Relaxed structures from a DFT study of In on Al's site at the threading edge (a-type) dislocation in AlN (P63mc)

They can include metastable forms and reference structures, such as a clean host or a free molecule. Learned potentials proposed many of the starting structures, and made any amorphous part.

The defect in the dipole's cell (Al339InN340, charge -1, net moment 1 μB), relaxed in r2SCAN:
680
Lattice="26.4386 0 -0.0002 1.6211 26.9622 -0.0001 0 0 9.9566" pbc="T T T"
Al 20.959 19.092 0.007
N 8.993 9.064 1.824
N 22.23 16.189 1.834
N 23.595 18.981 1.841
N 18.895 0.205 1.9
N 22.171 0.159 1.899
N 25.467 0.25 1.898
N 2.353 0.42 1.897
N 15.563 0.392 1.899
N 5.673 0.595 1.899
N 12.247 0.584 1.9
N 8.961 0.674 1.901
N 20.554 2.827 1.896
N 23.79 2.831 1.896
N 0.621 2.928 1.897
N 17.304 2.915 1.899
N 3.936 3.098 1.899
N 13.997 3.097 1.901
N 7.295 3.307 1.902
N 10.644 3.312 1.903
N 18.997 5.527 1.895
N 22.177 5.481 1.893
N 25.365 5.516 1.894
N 2.15 5.637 1.899
N 15.789 5.653 1.901
N 5.443 5.853 1.907
N 12.503 5.877 1.909
N 8.98 6.254 1.935
N 20.659 8.191 1.886
N 23.724 8.177 1.885
N 17.618 8.299 1.887
N 26.78 8.263 1.885
N 3.343 8.449 1.883
N 14.635 8.489 1.884
N 6.223 8.738 1.86
N 11.768 8.769 1.859
N 22.201 10.877 1.876
N 25.19 10.92 1.876
N 19.222 10.967 1.879
N 1.699 11.103 1.879
N 16.289 11.168 1.882
N 4.603 11.358 1.875
N 13.386 11.397 1.875
N 7.495 11.616 1.861
N 10.489 11.629 1.861
N 20.735 13.613 1.868
N 23.691 13.567 1.863
N 26.611 13.754 1.873
N 17.833 13.854 1.881
N 3.075 14.009 1.877
N 14.916 14.062 1.878
N 5.999 14.229 1.873
N 8.992 14.311 1.872
N 11.987 14.252 1.874
N 25.107 16.377 1.858
N 19.375 16.533 1.882
N 1.549 16.666 1.875
N 16.449 16.737 1.878
N 4.487 16.871 1.877
N 13.499 16.905 1.878
N 7.481 16.98 1.878
N 10.499 16.991 1.878
N 21.032 19.165 1.879
N 26.377 19.311 1.864
N 18.08 19.398 1.876
N 2.886 19.505 1.877
N 5.914 19.627 1.881
N 15.086 19.555 1.879
N 8.979 19.679 1.883
N 12.045 19.654 1.883
N 24.053 21.783 1.906
N 27.387 22.039 1.893
N 16.882 22.141 1.895
N 4.179 22.209 1.889
N 7.369 22.311 1.89
N 10.538 22.336 1.89
N 13.7 22.279 1.891
N 22.139 24.432 1.906
N 25.5 24.518 1.899
N 2.404 24.715 1.894
N 18.748 24.655 1.896
N 15.436 24.843 1.896
N 5.697 24.88 1.894
N 8.949 24.973 1.895
N 12.182 24.962 1.896
N 20.136 21.929 2.127
Al 22.58 20.5 2.439
Al 18.915 2.01 2.475
Al 22.169 1.964 2.475
Al 25.439 2.047 2.476
Al 2.309 2.209 2.477
Al 15.616 2.184 2.477
Al 5.644 2.395 2.478
Al 12.29 2.386 2.478
Al 8.97 2.486 2.478
Al 20.576 4.623 2.478
Al 23.776 4.627 2.479
Al 0.561 4.72 2.48
Al 17.368 4.712 2.48
Al 3.834 4.883 2.483
Al 14.107 4.886 2.483
Al 7.19 5.094 2.504
Al 10.751 5.104 2.502
Al 19.104 7.323 2.483
Al 22.187 7.275 2.482
Al 25.278 7.31 2.482
Al 1.91 7.426 2.485
Al 16.054 7.447 2.486
Al 4.912 7.618 2.488
Al 13.071 7.642 2.488
Al 7.746 7.924 2.492
Al 10.256 7.946 2.497
Al 20.687 9.982 2.481
Al 23.707 9.967 2.48
Al 17.696 10.097 2.483
Al 26.716 10.055 2.482
Al 3.234 10.246 2.481
Al 14.758 10.291 2.481
Al 6.135 10.514 2.477
Al 11.861 10.543 2.478
Al 8.996 10.763 2.476
Al 22.201 12.656 2.476
Al 25.195 12.701 2.477
Al 19.224 12.756 2.479
Al 1.694 12.897 2.478
Al 16.312 12.973 2.479
Al 4.601 13.147 2.478
Al 13.397 13.187 2.478
Al 7.515 13.368 2.481
Al 10.478 13.38 2.481
Al 23.708 15.327 2.47
Al 20.721 15.384 2.475
Al 26.621 15.54 2.473
Al 17.85 15.663 2.478
Al 3.076 15.804 2.477
Al 14.929 15.86 2.477
Al 6.01 16.004 2.48
Al 11.981 16.028 2.479
Al 8.994 16.082 2.48
Al 22.241 17.907 2.454
Al 25.067 18.152 2.456
Al 19.49 18.36 2.474
Al 1.468 18.464 2.473
Al 16.542 18.539 2.471
Al 4.431 18.657 2.477
Al 13.545 18.694 2.476
Al 7.459 18.761 2.478
Al 10.508 18.773 2.478
Al 25.829 21.044 2.453
Al 18.456 21.173 2.471
Al 2.617 21.276 2.466
Al 15.257 21.341 2.464
Al 5.802 21.409 2.472
Al 12.107 21.44 2.474
Al 8.961 21.464 2.475
Al 23.841 23.59 2.461
Al 20.378 23.697 2.488
Al 27.221 23.818 2.467
Al 17.05 23.924 2.461
Al 4.088 23.992 2.471
Al 7.342 24.1 2.473
Al 10.563 24.126 2.474
Al 13.784 24.067 2.472
Al 22.145 26.261 2.469
Al 25.453 26.323 2.471
Al 18.811 26.442 2.465
Al 2.346 26.502 2.473
Al 15.492 26.636 2.473
Al 5.666 26.671 2.474
Al 8.951 26.771 2.474
Al 12.209 26.76 2.474
N 7.713 7.839 4.346
N 10.286 7.851 4.347
N 8.998 10.732 4.333
N 23.719 15.298 4.345
N 22.225 17.854 4.314
N 25.079 18.116 4.326
N 18.913 2.039 4.388
N 22.171 1.989 4.387
N 25.443 2.073 4.385
N 2.312 2.24 4.387
N 15.611 2.221 4.388
N 5.649 2.424 4.392
N 12.283 2.416 4.393
N 8.969 2.51 4.393
N 20.579 4.638 4.383
N 23.777 4.642 4.382
N 0.559 4.738 4.383
N 17.371 4.729 4.385
N 3.831 4.906 4.388
N 14.11 4.909 4.39
N 7.208 5.129 4.396
N 10.735 5.136 4.397
N 19.109 7.32 4.375
N 22.188 7.276 4.375
N 25.275 7.31 4.374
N 1.898 7.42 4.372
N 16.068 7.437 4.374
N 4.883 7.594 4.366
N 13.103 7.616 4.368
N 20.684 9.971 4.369
N 23.71 9.957 4.368
N 26.723 10.04 4.368
N 17.69 10.078 4.37
N 3.241 10.225 4.368
N 14.754 10.269 4.37
N 6.14 10.486 4.358
N 11.857 10.513 4.358
N 22.2 12.638 4.361
N 19.208 12.731 4.364
N 25.209 12.68 4.361
N 1.712 12.874 4.366
N 16.298 12.95 4.37
N 4.618 13.124 4.365
N 13.383 13.163 4.366
N 7.524 13.347 4.356
N 10.471 13.359 4.356
N 20.704 15.35 4.352
N 26.639 15.515 4.358
N 17.84 15.64 4.368
N 3.091 15.782 4.366
N 14.916 15.837 4.368
N 6.02 15.988 4.365
N 11.972 16.011 4.365
N 8.994 16.069 4.364
N 19.485 18.337 4.367
N 1.47 18.442 4.364
N 16.533 18.518 4.366
N 4.433 18.646 4.37
N 13.538 18.682 4.371
N 7.459 18.756 4.371
N 10.505 18.767 4.372
N 22.627 20.543 4.38
N 25.826 21.05 4.382
N 18.374 21.168 4.387
N 2.613 21.283 4.381
N 15.238 21.342 4.373
N 5.799 21.417 4.379
N 12.101 21.445 4.378
N 8.958 21.471 4.379
N 23.841 23.618 4.389
N 20.365 23.801 4.413
N 27.221 23.844 4.383
N 4.089 24.016 4.383
N 17.036 23.96 4.383
N 7.343 24.119 4.383
N 10.561 24.142 4.383
N 13.779 24.087 4.384
N 22.144 26.295 4.392
N 25.456 26.353 4.387
N 2.35 26.534 4.385
N 18.801 26.5 4.382
N 5.67 26.7 4.386
N 15.484 26.671 4.388
N 8.953 26.795 4.387
N 12.206 26.785 4.388
Al 5.432 5.861 4.943
Al 12.52 5.884 4.943
Al 8.988 6.309 4.864
Al 8.995 9.005 4.946
Al 23.56 18.932 4.927
Al 24.03 21.781 4.936
Al 18.888 0.228 4.962
Al 22.167 0.178 4.961
Al 25.465 0.274 4.961
Al 2.353 0.447 4.963
Al 15.56 0.423 4.965
Al 5.675 0.618 4.963
Al 12.248 0.605 4.963
Al 8.963 0.691 4.962
Al 20.553 2.842 4.964
Al 23.789 2.849 4.963
Al 17.303 2.935 4.963
Al 0.619 2.951 4.963
Al 3.935 3.123 4.961
Al 13.999 3.121 4.962
Al 7.296 3.333 4.956
Al 10.645 3.335 4.956
Al 19.002 5.535 4.964
Al 22.177 5.489 4.964
Al 25.361 5.527 4.963
Al 2.14 5.649 4.96
Al 15.801 5.662 4.96
Al 20.66 8.189 4.968
Al 23.722 8.177 4.968
Al 17.622 8.291 4.968
Al 26.777 8.259 4.968
Al 3.337 8.436 4.968
Al 14.644 8.473 4.968
Al 6.226 8.704 4.959
Al 11.764 8.732 4.96
Al 22.199 10.869 4.969
Al 25.196 10.911 4.969
Al 19.214 10.956 4.97
Al 1.709 11.087 4.968
Al 16.282 11.152 4.968
Al 4.615 11.336 4.966
Al 13.376 11.375 4.967
Al 7.508 11.588 4.965
Al 10.48 11.601 4.965
Al 20.724 13.599 4.969
Al 23.696 13.555 4.968
Al 26.623 13.738 4.966
Al 17.824 13.841 4.965
Al 3.09 13.989 4.966
Al 14.905 14.044 4.968
Al 6.014 14.21 4.968
Al 11.977 14.233 4.968
Al 8.994 14.296 4.967
Al 22.224 16.173 4.965
Al 25.109 16.361 4.96
Al 19.378 16.523 4.961
Al 1.554 16.647 4.964
Al 16.446 16.724 4.967
Al 4.493 16.856 4.969
Al 13.495 16.891 4.969
Al 7.484 16.97 4.969
Al 10.499 16.981 4.969
Al 21.071 19.12 4.995
Al 26.342 19.285 4.966
Al 18.091 19.381 4.974
Al 2.87 19.494 4.969
Al 15.095 19.547 4.969
Al 5.908 19.624 4.97
Al 12.049 19.65 4.969
Al 8.979 19.677 4.969
Al 27.369 22.049 4.957
Al 19.887 22.099 5.014
Al 4.17 22.221 4.965
Al 16.851 22.161 4.968
Al 7.368 22.322 4.966
Al 10.541 22.344 4.966
Al 13.703 22.285 4.966
Al 22.132 24.46 4.969
Al 25.489 24.538 4.959
Al 2.398 24.738 4.962
Al 18.72 24.718 4.981
Al 5.696 24.901 4.964
Al 15.436 24.866 4.966
Al 8.951 24.989 4.965
Al 12.185 24.977 4.965
N 6.223 8.738 6.838
N 11.768 8.77 6.838
N 8.993 9.064 6.802
N 7.495 11.616 6.839
N 10.489 11.629 6.839
N 20.735 13.616 6.846
N 23.691 13.57 6.843
N 8.992 14.311 6.85
N 22.228 16.197 6.822
N 25.112 16.373 6.836
N 19.378 16.542 6.85
N 23.613 18.945 6.783
N 26.38 19.309 6.848
N 18.066 19.387 6.84
N 24.083 21.786 6.848
N 19.961 22.011 6.815
N 18.892 0.204 6.88
N 22.169 0.157 6.876
N 25.467 0.25 6.875
N 2.353 0.42 6.874
N 15.559 0.401 6.878
N 5.672 0.595 6.877
N 12.245 0.587 6.878
N 8.96 0.675 6.879
N 20.554 2.827 6.875
N 23.789 2.83 6.874
N 0.621 2.928 6.875
N 17.303 2.916 6.878
N 3.936 3.098 6.877
N 13.995 3.1 6.879
N 7.295 3.308 6.88
N 10.643 3.313 6.882
N 18.997 5.527 6.874
N 22.177 5.481 6.871
N 25.365 5.516 6.873
N 2.15 5.637 6.877
N 15.789 5.654 6.879
N 5.443 5.853 6.885
N 12.503 5.878 6.888
N 8.98 6.254 6.913
N 20.659 8.192 6.864
N 23.724 8.178 6.864
N 17.618 8.299 6.865
N 26.78 8.263 6.864
N 3.343 8.449 6.861
N 14.635 8.489 6.862
N 22.201 10.878 6.855
N 25.19 10.921 6.855
N 19.222 10.969 6.857
N 1.7 11.102 6.857
N 16.289 11.169 6.86
N 4.603 11.358 6.853
N 13.386 11.397 6.853
N 26.612 13.752 6.851
N 17.835 13.857 6.857
N 3.075 14.009 6.856
N 14.916 14.062 6.856
N 5.999 14.229 6.852
N 11.987 14.252 6.852
N 1.55 16.665 6.854
N 16.446 16.736 6.854
N 4.487 16.871 6.855
N 13.498 16.905 6.856
N 7.481 16.98 6.856
N 10.499 16.99 6.856
N 21.035 19.214 6.859
N 2.888 19.505 6.855
N 5.914 19.627 6.859
N 15.081 19.556 6.859
N 8.978 19.679 6.861
N 12.043 19.654 6.86
N 27.395 22.042 6.861
N 4.181 22.21 6.866
N 16.833 22.156 6.853
N 7.369 22.312 6.867
N 10.535 22.337 6.867
N 13.689 22.28 6.865
N 22.145 24.424 6.88
N 25.502 24.518 6.876
N 2.405 24.716 6.871
N 18.714 24.687 6.881
N 5.697 24.88 6.872
N 15.426 24.851 6.874
N 8.948 24.974 6.873
N 12.179 24.964 6.873
Al 22.23 17.925 7.43
Al 25.075 18.142 7.446
Al 19.485 18.37 7.448
Al 22.744 20.481 7.421
Al 25.855 21.051 7.431
Al 18.386 21.172 7.421
Al 2.622 21.277 7.443
Al 5.803 21.41 7.45
Al 23.852 23.587 7.439
Al 20.356 23.703 7.428
Al 27.225 23.819 7.444
Al 17.032 23.928 7.449
Al 4.089 23.993 7.448
Al 25.454 26.324 7.447
Al 18.915 2.01 7.455
Al 22.169 1.963 7.453
Al 25.439 2.047 7.454
Al 2.309 2.21 7.455
Al 15.614 2.189 7.458
Al 5.644 2.395 7.456
Al 12.289 2.388 7.457
Al 8.969 2.486 7.456
Al 20.577 4.623 7.457
Al 23.776 4.627 7.457
Al 0.561 4.72 7.458
Al 17.368 4.713 7.459
Al 3.834 4.883 7.461
Al 14.106 4.888 7.462
Al 7.19 5.094 7.482
Al 10.75 5.104 7.48
Al 19.104 7.323 7.461
Al 22.187 7.275 7.46
Al 25.278 7.31 7.461
Al 1.91 7.426 7.464
Al 16.054 7.448 7.464
Al 4.912 7.618 7.466
Al 13.071 7.643 7.466
Al 7.746 7.924 7.471
Al 10.256 7.946 7.475
Al 20.687 9.983 7.459
Al 23.707 9.967 7.459
Al 17.697 10.097 7.461
Al 26.715 10.055 7.46
Al 3.234 10.245 7.459
Al 14.759 10.292 7.459
Al 6.135 10.514 7.455
Al 11.861 10.543 7.456
Al 8.996 10.763 7.454
Al 22.201 12.658 7.455
Al 25.195 12.701 7.456
Al 19.224 12.757 7.457
Al 1.694 12.896 7.456
Al 16.313 12.974 7.456
Al 4.601 13.147 7.456
Al 13.397 13.186 7.457
Al 7.515 13.367 7.459
Al 10.478 13.38 7.459
Al 23.708 15.331 7.451
Al 20.717 15.388 7.453
Al 26.624 15.537 7.452
Al 17.852 15.667 7.452
Al 3.077 15.804 7.455
Al 14.927 15.858 7.456
Al 6.011 16.004 7.458
Al 11.98 16.027 7.458
Al 8.993 16.081 7.459
Al 1.473 18.462 7.453
Al 16.534 18.535 7.455
Al 4.432 18.656 7.455
Al 13.541 18.693 7.455
Al 7.459 18.761 7.456
Al 10.507 18.772 7.456
Al 15.238 21.343 7.454
Al 12.101 21.441 7.452
Al 8.96 21.464 7.452
Al 7.342 24.1 7.451
Al 10.562 24.126 7.452
Al 13.779 24.068 7.451
Al 22.145 26.256 7.45
Al 2.346 26.503 7.45
Al 18.803 26.455 7.463
Al 15.489 26.641 7.453
Al 5.666 26.672 7.451
Al 8.951 26.771 7.452
Al 12.208 26.761 7.453
N 4.883 7.595 9.344
N 13.102 7.614 9.346
N 7.713 7.839 9.324
N 10.285 7.85 9.325
N 20.684 9.97 9.347
N 23.709 9.958 9.347
N 26.722 10.042 9.347
N 17.69 10.077 9.349
N 3.241 10.226 9.347
N 14.752 10.266 9.348
N 6.14 10.486 9.337
N 11.856 10.511 9.337
N 8.997 10.732 9.311
N 22.2 12.639 9.339
N 19.208 12.728 9.343
N 25.206 12.685 9.34
N 1.711 12.875 9.344
N 16.293 12.941 9.347
N 4.617 13.124 9.344
N 13.38 13.159 9.344
N 7.523 13.346 9.334
N 10.47 13.358 9.334
N 20.699 15.349 9.33
N 23.711 15.31 9.324
N 26.635 15.517 9.337
N 17.822 15.616 9.343
N 3.09 15.782 9.345
N 14.905 15.828 9.346
N 6.019 15.988 9.343
N 11.967 16.01 9.344
N 8.992 16.068 9.342
N 22.198 17.893 9.292
N 25.063 18.124 9.317
N 19.413 18.264 9.333
N 1.47 18.442 9.342
N 16.497 18.494 9.348
N 4.433 18.646 9.348
N 13.525 18.68 9.349
N 7.457 18.756 9.35
N 10.5 18.766 9.35
N 22.852 20.587 9.299
N 18.23 21.101 9.295
N 20.418 23.84 9.331
N 18.913 2.037 9.366
N 22.174 1.994 9.364
N 25.445 2.077 9.363
N 2.313 2.242 9.365
N 15.613 2.215 9.368
N 5.65 2.425 9.37
N 12.284 2.415 9.372
N 8.969 2.511 9.371
N 20.578 4.638 9.361
N 23.778 4.644 9.36
N 0.56 4.739 9.362
N 17.371 4.728 9.364
N 3.831 4.907 9.366
N 14.11 4.907 9.369
N 7.209 5.13 9.374
N 10.735 5.135 9.376
N 19.109 7.319 9.353
N 22.188 7.276 9.353
N 25.275 7.311 9.352
N 1.898 7.421 9.351
N 16.068 7.436 9.352
N 25.882 21.069 9.361
N 2.627 21.285 9.359
N 15.211 21.345 9.362
N 5.802 21.418 9.357
N 12.093 21.446 9.357
N 8.957 21.471 9.357
N 23.871 23.632 9.369
N 27.233 23.851 9.362
N 4.092 24.017 9.361
N 17.035 23.951 9.367
N 7.343 24.119 9.361
N 10.56 24.143 9.361
N 13.776 24.088 9.363
N 22.159 26.309 9.369
N 25.464 26.362 9.364
N 2.353 26.538 9.363
N 18.804 26.482 9.374
N 5.671 26.702 9.365
N 15.484 26.668 9.368
N 8.953 26.796 9.365
N 12.205 26.785 9.366
Al 8.988 6.309 9.842
Al 18.891 0.223 9.939
Al 22.174 0.185 9.939
Al 25.469 0.278 9.94
Al 2.355 0.45 9.942
Al 15.566 0.411 9.944
Al 5.675 0.619 9.941
Al 12.249 0.603 9.941
Al 8.963 0.692 9.94
Al 20.553 2.842 9.942
Al 17.304 2.932 9.941
Al 23.791 2.851 9.941
Al 0.621 2.953 9.941
Al 3.935 3.124 9.94
Al 14 3.117 9.941
Al 7.296 3.333 9.934
Al 10.646 3.334 9.934
Al 19.002 5.534 9.942
Al 22.177 5.49 9.943
Al 25.361 5.529 9.941
Al 2.141 5.649 9.938
Al 15.801 5.66 9.938
Al 5.432 5.862 9.922
Al 12.52 5.882 9.921
Al 20.66 8.189 9.946
Al 23.722 8.177 9.946
Al 17.622 8.29 9.947
Al 26.777 8.26 9.946
Al 3.337 8.436 9.946
Al 14.643 8.471 9.946
Al 6.226 8.704 9.938
Al 11.764 8.731 9.938
Al 8.995 9.005 9.924
Al 22.199 10.87 9.947
Al 25.195 10.914 9.947
Al 19.214 10.954 9.948
Al 1.709 11.088 9.946
Al 16.28 11.147 9.946
Al 4.615 11.337 9.944
Al 13.375 11.373 9.945
Al 7.508 11.588 9.943
Al 10.48 11.601 9.943
Al 20.724 13.599 9.947
Al 23.692 13.563 9.945
Al 26.622 13.74 9.945
Al 17.817 13.828 9.944
Al 3.089 13.989 9.945
Al 14.902 14.039 9.946
Al 6.013 14.21 9.946
Al 11.976 14.233 9.946
Al 8.994 14.296 9.945
Al 22.213 16.195 9.934
Al 25.105 16.367 9.94
Al 19.352 16.491 9.944
Al 1.553 16.648 9.943
Al 16.435 16.71 9.945
Al 4.492 16.856 9.947
Al 13.491 16.89 9.946
Al 7.483 16.97 9.947
Al 10.497 16.981 9.947
Al 23.543 18.96 9.933
Al 26.343 19.292 9.939
Al 18.053 19.363 9.94
Al 2.87 19.494 9.947
Al 15.082 19.546 9.945
Al 5.908 19.624 9.948
Al 8.976 19.678 9.948
Al 12.043 19.651 9.947
In 20.278 21.743 9.934
Al 24.117 21.802 9.939
Al 16.854 22.146 9.946
Al 27.396 22.057 9.943
Al 4.177 22.223 9.944
Al 7.368 22.322 9.945
Al 10.537 22.345 9.946
Al 13.693 22.288 9.947
Al 22.143 24.473 9.934
Al 25.502 24.55 9.937
Al 2.403 24.744 9.941
Al 18.761 24.659 9.941
Al 5.697 24.902 9.943
Al 15.442 24.861 9.942
Al 8.951 24.99 9.943
Al 12.185 24.978 9.943
